Relaxed surfaces of Ce3Rh4 (R-3)

Miller indices refer to the conventional cell with roughly a = 13.0 Å, c = 5.7 Å. A slab's termination, or an adsorbate's site, needn't be the most stable one. Unless it was free, the lattice is the bulk crystal's, which may come from another functional.

A (41-50) slab with C added as an adsorbate (CCe48Rh64), relaxed in RPBE with the first 56 atoms held:
113
Lattice="11.5561 0 0 -1.926 20.0792 0 0 0 25.2004" pbc="T T F"
Ce -0.338 18.341 6.799
Ce 5.44 18.341 6.799
Ce 2.168 5.021 6.863
Ce 7.946 5.021 6.863
Rh 2.685 17.948 6.931
Rh 8.463 17.948 6.931
Rh 2.771 0.17 7.194
Rh 8.549 0.17 7.194
Rh 5.13 5.554 7.259
Rh 10.909 5.554 7.259
Rh -0.017 0.776 7.465
Rh 5.761 0.776 7.465
Ce 4.26 13.092 7.637
Ce 10.038 13.092 7.637
Ce 4.704 7.891 7.693
Ce 10.482 7.891 7.693
Rh 1.346 12.845 7.663
Rh 7.124 12.845 7.663
Rh 4.192 15.665 7.948
Rh 9.97 15.665 7.948
Rh 1.804 7.251 8.186
Rh 7.582 7.251 8.186
Ce 4.568 2.541 8.296
Ce 10.346 2.541 8.296
Rh 1.862 2.921 8.296
Rh 7.64 2.921 8.296
Ce 1.344 15.201 8.358
Ce 7.122 15.201 8.358
Rh 4.469 10.301 9.055
Rh 10.247 10.301 9.055
Ce 1.574 10.36 9.161
Ce 7.352 10.36 9.161
Ce 2.478 18.391 9.291
Ce 8.256 18.391 9.291
Rh 3.468 5.202 9.499
Rh 9.246 5.202 9.499
Rh -0.384 17.667 9.634
Rh 5.394 17.667 9.634
Ce 1.421 0.448 10.129
Ce 7.199 0.448 10.129
Ce 0.506 5.289 10.087
Ce 6.284 5.289 10.087
Rh 0 12.908 10.108
Rh 2.889 12.908 10.108
Rh 5.778 12.908 10.108
Rh 8.667 12.908 10.108
Rh 0.384 8.149 10.583
Rh 6.162 8.149 10.583
Rh 4.236 0.534 10.718
Rh 10.014 0.534 10.718
Ce 3.347 7.682 10.952
Ce 9.125 7.682 10.952
Ce -1.421 15.301 10.972
Ce 4.358 15.301 10.972
Rh 1.542 15.854 11.192
Rh 7.32 15.854 11.192
Rh 0.414 2.702 11.199
Rh 6.218 2.684 11.259
Ce 3.422 3.396 11.709
Ce 9.164 3.367 11.728
Ce 10.359 10.84 11.689
Ce 4.589 10.892 11.705
Rh 9.238 18.027 11.841
Rh 3.456 17.989 11.875
Rh 7.69 10.186 12.133
Rh 1.954 10.162 12.166
Rh 7.77 5.739 12.452
Rh 1.983 5.783 12.512
Ce 1.587 13.154 12.46
Ce 7.341 13.202 12.491
Rh 4.883 5.786 12.556
Rh 10.653 5.803 12.556
Ce 0.463 18.213 12.636
Ce 6.265 18.155 12.621
Rh 2.25 1.06 12.922
Rh 10.187 13.317 12.949
Rh 8.034 0.97 12.959
Rh 4.445 13.463 12.977
Ce 5.189 0.159 13.398
Ce 10.987 0.178 13.368
Ce 0.397 8.205 13.623
Ce 6.131 8.26 13.615
Rh 9.036 8.144 13.834
Rh 3.391 8.171 13.798
Rh 0.2 15.482 13.958
Ce 0.614 3.427 14.099
Ce 6.439 3.359 14.212
Ce 8.951 16.039 14.347
Ce 3.064 16.115 14.302
Rh 0.266 11.171 14.368
Rh 6.007 11.313 14.353
Rh 5.913 15.71 14.402
Rh 3.592 2.955 14.715
Rh 9.385 2.831 14.763
Rh 6.538 5.693 14.929
Rh 0.646 5.708 15
Ce 8.85 10.542 14.951
Ce 3.17 10.676 14.978
Ce 9.299 5.343 15.091
Ce 3.526 5.435 15.062
C 0.561 17.03 15.089
Rh 2.687 13.09 15.194
Rh 8.56 12.924 15.261
Rh 7.829 17.841 15.265
Rh -0.88 18.303 15.447
Rh 1.989 18.282 15.536
Rh 4.947 18.338 15.48
Ce -0.156 13.257 15.728
Ce 5.628 13.679 15.697
Ce 8.015 0.231 15.825
Ce 2.218 0.543 15.818
Rh 11.018 0.638 15.756
Rh 5.103 0.763 15.768

A (41-50) slab with C added as an adsorbate (CCe48Rh64), relaxed in RPBE with the first 56 atoms held:
113
Lattice="11.5561 0 0 -1.926 20.0792 0 0 0 25.2004" pbc="T T F"
Ce -0.338 18.341 6.799
Ce 5.44 18.341 6.799
Ce 2.168 5.021 6.863
Ce 7.946 5.021 6.863
Rh 2.685 17.948 6.931
Rh 8.463 17.948 6.931
Rh 2.771 0.17 7.194
Rh 8.549 0.17 7.194
Rh 5.13 5.554 7.259
Rh 10.909 5.554 7.259
Rh -0.017 0.776 7.465
Rh 5.761 0.776 7.465
Ce 4.26 13.092 7.637
Ce 10.038 13.092 7.637
Ce 4.704 7.891 7.693
Ce 10.482 7.891 7.693
Rh 1.346 12.845 7.663
Rh 7.124 12.845 7.663
Rh 4.192 15.665 7.948
Rh 9.97 15.665 7.948
Rh 1.804 7.251 8.186
Rh 7.582 7.251 8.186
Ce 4.568 2.541 8.296
Ce 10.346 2.541 8.296
Rh 1.862 2.921 8.296
Rh 7.64 2.921 8.296
Ce 1.344 15.201 8.358
Ce 7.122 15.201 8.358
Rh 4.469 10.301 9.055
Rh 10.247 10.301 9.055
Ce 1.574 10.36 9.161
Ce 7.352 10.36 9.161
Ce 2.478 18.391 9.291
Ce 8.256 18.391 9.291
Rh 3.468 5.202 9.499
Rh 9.246 5.202 9.499
Rh -0.384 17.667 9.634
Rh 5.394 17.667 9.634
Ce 1.421 0.448 10.129
Ce 7.199 0.448 10.129
Ce 0.506 5.289 10.087
Ce 6.284 5.289 10.087
Rh 0 12.908 10.108
Rh 2.889 12.908 10.108
Rh 5.778 12.908 10.108
Rh 8.667 12.908 10.108
Rh 0.384 8.149 10.583
Rh 6.162 8.149 10.583
Rh 4.236 0.534 10.718
Rh 10.014 0.534 10.718
Ce 3.347 7.682 10.952
Ce 9.125 7.682 10.952
Ce -1.421 15.301 10.972
Ce 4.358 15.301 10.972
Rh 1.542 15.854 11.192
Rh 7.32 15.854 11.192
Rh 0.403 2.71 11.094
Rh 6.192 2.777 11.273
Ce 3.353 3.42 11.569
Ce 9.157 3.439 11.729
Ce 4.58 10.872 11.714
Ce 10.358 10.882 11.713
Rh 9.239 18.045 11.847
Rh 3.466 18.056 11.899
Rh 1.868 10.248 12.122
Rh 7.599 10.315 12.069
Ce 1.552 13.249 12.47
Ce 7.328 13.251 12.48
Rh 7.727 5.824 12.571
Rh 10.649 5.913 12.558
Ce 0.523 18.218 12.583
Ce 6.23 18.207 12.593
Rh 4.828 5.755 12.783
Rh 2.167 1.088 12.938
Rh 8.026 1.088 12.937
Rh 1.974 5.686 12.875
Rh 4.397 13.427 12.932
Rh 10.199 13.434 12.958
Ce 10.97 0.194 13.333
Ce 5.227 0.416 13.317
Ce 0.435 8.294 13.64
Ce 6.218 8.255 13.612
Rh 9.09 8.415 13.702
Rh 3.383 8.337 13.753
Ce 0.446 3.558 14.069
Ce 6.431 3.551 14.201
Rh 0.13 15.714 14.266
Rh 5.884 15.663 14.274
Ce 8.973 16.111 14.318
Rh 3.424 3.314 14.438
Rh 0.288 11.372 14.382
Rh 6.02 11.362 14.375
Ce 3.11 16.118 14.352
Rh 9.827 2.712 14.635
Ce 3.144 10.784 14.997
Ce 8.898 10.751 14.979
Rh 1.912 17.972 15.132
Rh 6.669 5.823 15.181
Ce 9.34 5.783 15.194
Ce 3.474 5.942 15.245
Rh 0.235 6.08 15.249
Rh 2.753 13.161 15.246
Rh 7.687 17.732 15.236
Rh 8.543 13.103 15.257
Rh 4.894 18.393 15.26
C 4.433 2.086 15.483
Rh -0.883 18.541 15.492
Ce 2.208 0.418 15.746
Ce -0.107 13.634 15.698
Ce 5.653 13.674 15.694
Ce 8.13 0.221 15.899
Rh 5.093 0.392 15.978
Rh 10.448 0.318 16.053

A (4-3-11) slab with C added as an adsorbate (CCe24Rh32), relaxed in RPBE with the first 28 atoms held:
57
Lattice="8.5108 0 0 -0.9749 12.2223 0 0 0 26.4913" pbc="T T F"
Rh 6.073 12.121 6.915
Ce 4.828 5.31 7.194
Rh 4.214 7.458 7.445
Ce 1.895 11.465 7.625
Ce 6.355 9.961 7.82
Ce 0.423 3.248 7.929
Rh 2.598 2.726 8.105
Rh 0.864 0.277 8.28
Rh 5.307 3.302 8.305
Ce 1.082 7.558 8.282
Rh 3.276 9.761 8.603
Rh 7.377 5.041 8.84
Rh 6.887 7.727 8.912
Rh 2.509 5.473 9.135
Ce 5.874 0.624 9.214
Rh 0.277 9.904 9.619
Rh 2.864 0.837 10.19
Rh 7.36 2.632 10.361
Ce 4.401 7.225 10.469
Rh 5.615 10.539 10.755
Ce 0.519 5.195 10.949
Ce 3.966 3.402 11.009
Rh 1.64 7.878 11.136
Ce 0.289 0.132 11.262
Ce 2.762 10.562 11.322
Rh 6.176 5.218 11.517
Ce 7.39 8.531 11.803
Rh 5.406 0.903 11.91
Rh 1.333 2.577 12.116
Rh 2.997 5.649 12.498
Rh 4.574 8.814 13.042
Ce 6.984 2.865 13.154
Rh 0.357 10.566 13.268
Rh -0.363 6.153 13.633
Ce 3.128 0.888 13.8
Ce 5.625 11.253 13.768
Ce 1.87 8.001 13.905
Ce 5.478 6.215 13.967
Rh 4.28 3.572 14.054
Rh 0.136 0.895 14.427
Ce 1.389 3.993 14.486
Rh 7.07 8.649 14.988
Rh 2.894 10.538 14.988
Rh 5.682 1.496 15.463
Rh 3.227 5.957 15.556
Rh 6.978 4.131 15.774
Ce 0.178 10.723 16.107
Ce 4.718 8.699 16.401
Rh 6.051 11.373 16.449
Rh 2.1 1.683 16.493
Ce -0.3 6.632 16.591
Ce 4.365 3.748 16.833
Rh 2.233 8.343 16.808
Ce 8.112 1.872 17.042
Ce 3.379 12.1 17.122
Rh 1.328 4.633 17.17
C 2.269 6.395 17.239

A (4-3-11) slab with C added as an adsorbate (CCe24Rh32), relaxed in RPBE with the first 28 atoms held:
57
Lattice="8.5108 0 0 -0.9749 12.2223 0 0 0 26.4913" pbc="T T F"
Rh 6.073 12.121 6.915
Ce 4.828 5.31 7.194
Rh 4.214 7.458 7.445
Ce 1.895 11.465 7.625
Ce 6.355 9.961 7.82
Ce 0.423 3.248 7.929
Rh 2.598 2.726 8.105
Rh 0.864 0.277 8.28
Rh 5.307 3.302 8.305
Ce 1.082 7.558 8.282
Rh 3.276 9.761 8.603
Rh 7.377 5.041 8.84
Rh 6.887 7.727 8.912
Rh 2.509 5.473 9.135
Ce 5.874 0.624 9.214
Rh 0.277 9.904 9.619
Rh 2.864 0.837 10.19
Rh 7.36 2.632 10.361
Ce 4.401 7.225 10.469
Rh 5.615 10.539 10.755
Ce 0.519 5.195 10.949
Ce 3.966 3.402 11.009
Rh 1.64 7.878 11.136
Ce 0.289 0.132 11.262
Ce 2.762 10.562 11.322
Rh 6.176 5.218 11.517
Ce 7.39 8.531 11.803
Rh 5.406 0.903 11.91
Rh 1.305 2.585 12.062
Rh 2.979 5.673 12.472
Ce 6.961 2.881 13.224
Rh 4.668 8.869 13.163
Rh 0.518 10.472 13.223
Ce 3.14 0.922 13.624
Rh -0.35 6.145 13.605
Ce 5.682 11.301 13.783
Ce 1.982 8.055 13.946
Ce 5.43 6.197 14.034
Rh 4.232 3.619 14.067
Rh 0.282 0.775 14.326
Ce 1.44 4.038 14.515
Rh 7.301 8.595 15.02
Rh 3.031 10.936 15.098
Rh 5.409 1.404 15.501
Rh 6.734 4.047 15.661
Rh 3.095 6.028 15.66
Ce 0.22 10.72 16.092
Rh 2.493 0.993 16.424
Ce 4.826 8.746 16.384
Rh 5.919 11.356 16.542
Ce -0.105 6.695 16.603
Ce 8.007 1.827 16.831
C 1.767 2.889 16.832
Rh 2.58 8.583 16.808
Ce 3.982 3.73 16.895
Rh 0.626 4.659 17.231
Ce 3.514 12.005 17.576

A (11-20) slab with OH added as an adsorbate (Ce24HORh32), relaxed in RPBE with the first 28 atoms held:
58
Lattice="-3.852 7.5892 0 -7.704 -7.5892 0 0 0 28.2001" pbc="T T F"
Rh -6.987 1.85 7.116
Rh -1.209 1.85 7.116
Ce -6.208 -5.982 7.212
Ce -4.282 1.607 7.212
Rh -7.808 -3.063 7.412
Ce -10.096 -2.565 7.435
Ce -4.318 -2.565 7.435
Rh -5.882 4.526 7.412
Rh -8.677 -0.193 8.212
Rh -2.899 -0.193 8.212
Rh -5.798 -0.586 8.295
Rh -3.872 7.003 8.295
Ce -7.134 2.259 9.525
Ce -1.356 2.259 9.525
Rh -6.132 -4.546 9.618
Rh -4.206 3.043 9.618
Ce -7.199 -1.979 10.129
Ce -5.273 5.611 10.129
Rh -10.014 -2.429 10.517
Rh -4.236 -2.429 10.517
Ce -10.136 0.396 11.042
Ce -4.358 0.396 11.042
Rh -7.32 0.508 11.627
Rh -1.542 0.508 11.627
Rh -8.088 -4.302 12.003
Rh -6.162 3.287 12.003
Ce -5.273 -4.191 12.588
Ce -3.347 3.398 12.588
Rh -5.417 -1.301 13.017
Rh -3.384 6.315 13.022
Ce -2.407 -1.927 13.54
Ce -8.224 -1.991 13.68
Rh -9.279 0.935 14.017
Ce -8.275 -6.191 14.069
Rh -3.54 0.867 14.101
Ce -6.332 1.356 14.129
Rh -4.954 3.568 15.239
Rh -7.82 3.406 15.318
Rh -6.914 -4.192 15.4
Rh -2.068 3.459 15.44
Ce -5.192 -1.743 15.729
Ce -3.302 5.872 15.81
Rh -2.247 -1.356 16.186
Rh -7.958 -1.663 16.648
Rh -0.813 1.061 16.702
Rh -6.56 0.936 16.874
Ce -9.32 1.329 16.855
Ce -3.723 1.439 16.911
Rh -5.559 -3.427 17.806
Ce -6.48 3.814 17.924
Rh -4.08 4.075 17.975
Ce -8.393 -4.072 18.174
Rh -10.128 -1.355 18.616
Rh -3.978 -1.067 18.575
Ce -6.289 -0.858 18.967
Ce -0.61 -0.324 19.038
O -8.079 -5.686 19.942
H -7.448 -5.45 20.643

A (11-20) slab with OH added as an adsorbate (Ce24HORh32), relaxed in RPBE with the first 28 atoms held:
58
Lattice="-3.852 7.5892 0 -7.704 -7.5892 0 0 0 28.2001" pbc="T T F"
Rh -6.987 1.85 7.116
Rh -1.209 1.85 7.116
Ce -6.208 -5.982 7.212
Ce -4.282 1.607 7.212
Rh -7.808 -3.063 7.412
Ce -10.096 -2.565 7.435
Ce -4.318 -2.565 7.435
Rh -5.882 4.526 7.412
Rh -8.677 -0.193 8.212
Rh -2.899 -0.193 8.212
Rh -5.798 -0.586 8.295
Rh -3.872 7.003 8.295
Ce -7.134 2.259 9.525
Ce -1.356 2.259 9.525
Rh -6.132 -4.546 9.618
Rh -4.206 3.043 9.618
Ce -7.199 -1.979 10.129
Ce -5.273 5.611 10.129
Rh -10.014 -2.429 10.517
Rh -4.236 -2.429 10.517
Ce -10.136 0.396 11.042
Ce -4.358 0.396 11.042
Rh -7.32 0.508 11.627
Rh -1.542 0.508 11.627
Rh -8.088 -4.302 12.003
Rh -6.162 3.287 12.003
Ce -5.273 -4.191 12.588
Ce -3.347 3.398 12.588
Rh -5.353 -1.266 12.98
Rh -3.47 6.288 13.015
Ce -8.222 -1.917 13.48
Ce -2.459 -1.973 13.565
Rh -9.324 0.905 14.06
Rh -3.506 0.887 14.102
Ce -8.285 -6.321 14.225
Ce -6.36 1.404 14.184
Rh -6.771 -4.053 15.049
Rh -1.992 3.429 15.188
Rh -4.878 3.529 15.346
Rh -7.752 3.545 15.354
Ce -5.291 -1.554 15.729
Ce -3.278 5.906 15.756
Rh -8.004 -0.905 16.002
Rh -2.413 -1.315 16.29
Ce -9.236 1.465 16.902
Ce -3.459 1.535 16.95
Rh -6.192 1.316 17.036
Rh -0.669 0.833 17.104
Ce -8.179 -3.77 17.58
Rh -5.698 -3.515 17.759
Rh -3.391 4.422 17.835
Ce -6.38 3.991 17.933
Rh -4.693 -0.952 18.414
Rh -9.122 -1.212 18.622
Ce -6.906 -0.723 19.106
Ce -4.426 6.734 19.112
O -5.961 5.291 20.015
H -3.015 -1.991 20.243

A (41-50) slab with OH added as an adsorbate (Ce48HORh64), relaxed in RPBE with the first 56 atoms held:
114
Lattice="11.5561 0 0 -1.926 20.0792 0 0 0 25.2004" pbc="T T F"
Ce -0.338 18.341 6.799
Ce 5.44 18.341 6.799
Ce 2.168 5.021 6.863
Ce 7.946 5.021 6.863
Rh 2.685 17.948 6.931
Rh 8.463 17.948 6.931
Rh 2.771 0.17 7.194
Rh 8.549 0.17 7.194
Rh 5.13 5.554 7.259
Rh 10.909 5.554 7.259
Rh -0.017 0.776 7.465
Rh 5.761 0.776 7.465
Ce 4.26 13.092 7.637
Ce 10.038 13.092 7.637
Ce 4.704 7.891 7.693
Ce 10.482 7.891 7.693
Rh 1.346 12.845 7.663
Rh 7.124 12.845 7.663
Rh 4.192 15.665 7.948
Rh 9.97 15.665 7.948
Rh 1.804 7.251 8.186
Rh 7.582 7.251 8.186
Ce 4.568 2.541 8.296
Ce 10.346 2.541 8.296
Rh 1.862 2.921 8.296
Rh 7.64 2.921 8.296
Ce 1.344 15.201 8.358
Ce 7.122 15.201 8.358
Rh 4.469 10.301 9.055
Rh 10.247 10.301 9.055
Ce 1.574 10.36 9.161
Ce 7.352 10.36 9.161
Ce 2.478 18.391 9.291
Ce 8.256 18.391 9.291
Rh 3.468 5.202 9.499
Rh 9.246 5.202 9.499
Rh -0.384 17.667 9.634
Rh 5.394 17.667 9.634
Ce 1.421 0.448 10.129
Ce 7.199 0.448 10.129
Ce 0.506 5.289 10.087
Ce 6.284 5.289 10.087
Rh 0 12.908 10.108
Rh 2.889 12.908 10.108
Rh 5.778 12.908 10.108
Rh 8.667 12.908 10.108
Rh 0.384 8.149 10.583
Rh 6.162 8.149 10.583
Rh 4.236 0.534 10.718
Rh 10.014 0.534 10.718
Ce 3.347 7.682 10.952
Ce 9.125 7.682 10.952
Ce -1.421 15.301 10.972
Ce 4.358 15.301 10.972
Rh 1.542 15.854 11.192
Rh 7.32 15.854 11.192
Rh 0.408 2.703 11.215
Rh 6.182 2.72 11.268
Ce 3.405 3.376 11.742
Ce 9.148 3.394 11.746
Ce 4.591 10.877 11.704
Ce 10.37 10.871 11.709
Rh 3.453 18.005 11.839
Rh 9.233 18.007 11.842
Rh 1.934 10.18 12.15
Rh 7.693 10.212 12.13
Rh 1.958 5.749 12.536
Rh 4.848 5.772 12.522
Rh 7.738 5.768 12.517
Ce 1.57 13.196 12.472
Ce 7.347 13.207 12.476
Rh 10.64 5.79 12.6
Ce 6.246 18.148 12.609
Ce 0.467 18.15 12.609
Rh 2.221 0.976 12.897
Rh 7.993 0.953 12.896
Rh 4.432 13.433 12.95
Rh 10.209 13.429 12.951
Ce 5.179 0.159 13.36
Ce 10.956 0.163 13.352
Ce 0.407 8.213 13.604
Ce 6.166 8.245 13.605
Rh 9.123 8.207 13.741
Rh 3.356 8.168 13.78
Ce 0.584 3.4 14.101
Ce 6.403 3.355 14.236
Rh 0.266 11.3 14.344
Rh 6.039 11.303 14.349
Rh 0.12 15.664 14.341
Rh 5.903 15.662 14.348
Ce 3.132 16.073 14.349
Ce 8.922 16.071 14.351
Rh 3.531 2.826 14.711
Rh 9.326 2.85 14.651
Rh 6.328 5.651 14.961
Ce 3.138 10.637 14.956
Ce 8.91 10.651 14.957
Ce 3.46 5.359 15.072
Rh 0.759 5.71 15.058
Ce 9.281 5.493 15.157
Rh 2.757 13.013 15.22
Rh 8.534 13.021 15.226
Rh 1.95 17.81 15.259
Rh 7.739 17.805 15.262
Rh -0.842 18.405 15.479
Rh 4.949 18.379 15.482
Rh 5.026 0.547 15.721
Rh 10.773 0.572 15.713
Ce -0.117 13.585 15.687
Ce 5.654 13.597 15.693
Ce 2.237 0.277 15.803
Ce 8.026 0.258 15.806
O 10.933 5.885 16.769
H -0.345 5.361 17.536

A (41-50) slab with OH added as an adsorbate (Ce48HORh64), relaxed in RPBE with the first 56 atoms held:
114
Lattice="11.5561 0 0 -1.926 20.0792 0 0 0 25.2004" pbc="T T F"
Ce -0.338 18.341 6.799
Ce 5.44 18.341 6.799
Ce 2.168 5.021 6.863
Ce 7.946 5.021 6.863
Rh 2.685 17.948 6.931
Rh 8.463 17.948 6.931
Rh 2.771 0.17 7.194
Rh 8.549 0.17 7.194
Rh 5.13 5.554 7.259
Rh 10.909 5.554 7.259
Rh -0.017 0.776 7.465
Rh 5.761 0.776 7.465
Ce 4.26 13.092 7.637
Ce 10.038 13.092 7.637
Ce 4.704 7.891 7.693
Ce 10.482 7.891 7.693
Rh 1.346 12.845 7.663
Rh 7.124 12.845 7.663
Rh 4.192 15.665 7.948
Rh 9.97 15.665 7.948
Rh 1.804 7.251 8.186
Rh 7.582 7.251 8.186
Ce 4.568 2.541 8.296
Ce 10.346 2.541 8.296
Rh 1.862 2.921 8.296
Rh 7.64 2.921 8.296
Ce 1.344 15.201 8.358
Ce 7.122 15.201 8.358
Rh 4.469 10.301 9.055
Rh 10.247 10.301 9.055
Ce 1.574 10.36 9.161
Ce 7.352 10.36 9.161
Ce 2.478 18.391 9.291
Ce 8.256 18.391 9.291
Rh 3.468 5.202 9.499
Rh 9.246 5.202 9.499
Rh -0.384 17.667 9.634
Rh 5.394 17.667 9.634
Ce 1.421 0.448 10.129
Ce 7.199 0.448 10.129
Ce 0.506 5.289 10.087
Ce 6.284 5.289 10.087
Rh 0 12.908 10.108
Rh 2.889 12.908 10.108
Rh 5.778 12.908 10.108
Rh 8.667 12.908 10.108
Rh 0.384 8.149 10.583
Rh 6.162 8.149 10.583
Rh 4.236 0.534 10.718
Rh 10.014 0.534 10.718
Ce 3.347 7.682 10.952
Ce 9.125 7.682 10.952
Ce -1.421 15.301 10.972
Ce 4.358 15.301 10.972
Rh 1.542 15.854 11.192
Rh 7.32 15.854 11.192
Rh 0.414 2.699 11.253
Rh 6.188 2.717 11.267
Ce 3.385 3.352 11.738
Ce 9.175 3.361 11.744
Ce 10.368 10.838 11.714
Ce 4.575 10.864 11.719
Rh 3.452 18.01 11.835
Rh 9.229 18.012 11.828
Rh 7.699 10.207 12.115
Rh 1.817 10.163 12.269
Rh 1.973 5.729 12.484
Rh 4.862 5.712 12.515
Rh 7.748 5.727 12.481
Rh 10.632 5.762 12.519
Ce 1.556 13.151 12.48
Ce 7.343 13.222 12.467
Ce 0.477 18.164 12.592
Ce 6.23 18.153 12.61
Rh 2.218 0.961 12.931
Rh 7.994 0.953 12.918
Rh 4.434 13.404 12.938
Rh 10.184 13.367 12.971
Ce 5.174 0.147 13.371
Ce 10.947 0.117 13.372
Ce 6.195 8.215 13.592
Rh 3.473 8.105 13.679
Ce 0.438 8.238 13.76
Rh 9.119 8.169 13.755
Ce 0.592 3.28 14.22
Ce 6.401 3.305 14.23
Rh 6.058 11.286 14.332
Rh 0.104 15.692 14.292
Rh 5.879 15.671 14.333
Ce 3.125 16.054 14.322
Ce 8.893 16.087 14.307
Rh 0.067 11.417 14.559
Rh 3.54 2.82 14.74
Rh 9.31 2.819 14.721
Rh 0.611 5.589 14.912
Rh 6.399 5.617 14.923
Ce 8.779 10.707 14.938
Ce 3.48 5.33 15.024
Ce 9.258 5.388 15.016
Ce 3.117 10.618 15.009
Rh 2.79 13.009 15.214
Rh 8.428 13.141 15.214
Rh 1.95 17.791 15.251
Rh 7.713 17.799 15.273
Rh -0.845 18.356 15.49
Rh 4.921 18.362 15.487
Rh 5.008 0.533 15.74
Rh 10.782 0.529 15.735
O 1.024 9.61 15.75
Ce 5.659 13.615 15.715
Ce -0.149 13.67 15.679
Ce 2.236 0.217 15.848
Ce 8.008 0.226 15.84
H 0.632 9.481 16.628

A (4-3-11) slab with OH added as an adsorbate (Ce24HORh32), relaxed in RPBE with the first 28 atoms held:
58
Lattice="8.5108 0 0 -0.9749 12.2223 0 0 0 26.4913" pbc="T T F"
Rh 6.073 12.121 6.915
Ce 4.828 5.31 7.194
Rh 4.214 7.458 7.445
Ce 1.895 11.465 7.625
Ce 6.355 9.961 7.82
Ce 0.423 3.248 7.929
Rh 2.598 2.726 8.105
Rh 0.864 0.277 8.28
Rh 5.307 3.302 8.305
Ce 1.082 7.558 8.282
Rh 3.276 9.761 8.603
Rh 7.377 5.041 8.84
Rh 6.887 7.727 8.912
Rh 2.509 5.473 9.135
Ce 5.874 0.624 9.214
Rh 0.277 9.904 9.619
Rh 2.864 0.837 10.19
Rh 7.36 2.632 10.361
Ce 4.401 7.225 10.469
Rh 5.615 10.539 10.755
Ce 0.519 5.195 10.949
Ce 3.966 3.402 11.009
Rh 1.64 7.878 11.136
Ce 0.289 0.132 11.262
Ce 2.762 10.562 11.322
Rh 6.176 5.218 11.517
Ce 7.39 8.531 11.803
Rh 5.406 0.903 11.91
Rh 1.346 2.59 12.112
Rh 2.979 5.667 12.47
Ce 6.997 2.903 13.089
Rh 4.62 8.794 13.07
Rh 0.423 10.543 13.303
Rh -0.357 6.148 13.614
Ce 5.718 11.215 13.691
Ce 3.088 0.869 13.781
Ce 1.931 8.023 13.942
Rh 4.254 3.61 14.016
Ce 5.403 6.217 14.068
Rh 0.104 0.887 14.46
Ce 1.412 4.005 14.468
Rh 3.042 10.76 14.885
Rh 7.209 8.604 15.043
Rh 5.61 1.424 15.168
Rh 6.824 4.093 15.658
Rh 3.066 5.97 15.659
Ce 0.15 10.786 16.066
Ce 4.76 8.799 16.44
Rh 5.893 11.43 16.416
Rh 2.209 1.559 16.501
Ce -0.107 6.582 16.55
Rh 2.509 8.554 16.76
Ce 4.312 3.738 16.852
Rh 0.875 4.436 17.04
Ce 7.679 1.872 17.09
Ce 4.288 0.174 17.241
O 5.483 2.101 18.463
H 5.45 2.208 19.43

A (4-3-11) slab with OH added as an adsorbate (Ce24HORh32), relaxed in RPBE with the first 28 atoms held:
58
Lattice="8.5108 0 0 -0.9749 12.2223 0 0 0 26.4913" pbc="T T F"
Ce 3.329 12.154 6.847
Ce 8.03 1.857 7.045
Rh 0.962 4.481 6.959
Rh 2.587 8.478 7.111
Ce 4.285 3.841 7.19
Ce -0.134 6.599 7.461
Ce 4.815 8.728 7.537
Rh 6.011 11.432 7.538
Rh 2.309 1.61 7.584
Ce 0.184 10.753 7.973
Rh 3.154 5.908 8.229
Rh 6.872 4.166 8.255
Rh 5.594 1.527 8.544
Rh 7.192 8.605 9.011
Rh 2.955 10.596 9.099
Rh 0.234 0.855 9.601
Ce 1.425 4.019 9.551
Ce 5.422 6.191 9.987
Ce 1.93 8.011 9.959
Rh 4.255 3.534 10.085
Ce 5.606 11.28 10.211
Ce 3.134 0.851 10.271
Rh -0.281 6.195 10.466
Ce 7.016 2.881 10.752
Rh 0.49 10.51 10.86
Rh 4.504 8.715 11.031
Rh 2.948 5.706 11.47
Rh 1.391 2.697 11.91
Rh 5.632 0.751 12.012
Ce 7.397 8.563 12.055
Rh 6.275 5.541 12.746
Ce 2.633 10.54 12.71
Ce 0.571 5.188 12.869
Rh 1.664 7.871 12.899
Ce 0.163 0.239 12.952
Ce 4.23 3.58 13.094
Rh 5.645 10.218 13.41
Rh 3.136 0.915 13.463
Rh 7.218 2.729 13.514
Ce 4.384 7.394 13.581
Rh 0.208 9.917 14.322
Rh 2.646 5.495 14.721
Ce 5.445 0.465 14.849
Rh 7.07 7.589 14.794
Rh 7.788 4.957 15.227
Rh 1.591 0.171 15.642
Rh 3.497 9.684 15.58
Rh 3.055 2.619 15.824
Ce 1.109 7.549 15.817
Rh 7.462 0.688 15.896
Ce 0.904 3.271 15.923
Rh 5.824 3.184 15.984
Ce 6.713 9.873 16.16
Rh 4.423 7.36 16.579
Ce 5.045 5.21 16.677
Ce 1.932 10.958 16.817
O 0.247 9.187 17.598
H 0.171 8.89 18.522
